Relaxed crystal structures

BaGeO3 (P-1), relaxed in r2SCAN:
{"group": "P-1", "cell": {"a": 7.414, "b": 7.432, "c": 10.367, "alpha": 69.74, "beta": 82.94, "gamma": 75.2}, "sites": [["Ba", "2i", 0.0796, 0.4113, 0.3372], ["Ba", "2i", 0.2409, 0.2484, 0.9975], ["Ba", "2i", 0.4133, 0.778, 0.3509], ["Ge", "2i", 0.0518, 0.0174, 0.705], ["Ge", "2i", 0.271, 0.7669, 0.9799], ["Ge", "2i", 0.3887, 0.6604, 0.7095], ["O", "2i", 0.0304, 0.7412, 0.3946], ["O", "2i", 0.1313, 0.6021, 0.0519], ["O", "2i", 0.1297, 0.103, 0.2595], ["O", "2i", 0.1452, 0.9985, 0.8624], ["O", "2i", 0.2451, 0.8969, 0.6182], ["O", "2i", 0.2715, 0.4754, 0.7392], ["O", "2i", 0.3828, 0.8343, 0.086], ["O", "2i", 0.4219, 0.3827, 0.4001], ["O", "2i", 0.4512, 0.686, 0.8624]]}

CaGeO3 (P-1), relaxed in r2SCAN:
{"group": "P-1", "cell": {"a": 6.846, "b": 6.835, "c": 9.399, "alpha": 70.65, "beta": 84.84, "gamma": 77.32}, "sites": [["Ca", "2i", 0.0675, 0.4348, 0.3322], ["Ca", "2i", 0.2255, 0.2565, 0.0077], ["Ca", "2i", 0.3932, 0.7821, 0.3681], ["Ge", "2i", 0.0573, 0.0213, 0.6906], ["Ge", "2i", 0.2748, 0.7782, 0.9965], ["Ge", "2i", 0.4091, 0.6505, 0.7162], ["O", "2i", 0.0455, 0.7246, 0.4171], ["O", "2i", 0.1247, 0.5947, 0.0651], ["O", "2i", 0.1282, 0.1264, 0.2714], ["O", "2i", 0.142, 0.0198, 0.866], ["O", "2i", 0.2789, 0.9096, 0.6041], ["O", "2i", 0.255, 0.4712, 0.7592], ["O", "2i", 0.3836, 0.8618, 0.1165], ["O", "2i", 0.3985, 0.4095, 0.4036], ["O", "2i", 0.4793, 0.6984, 0.8776]]}
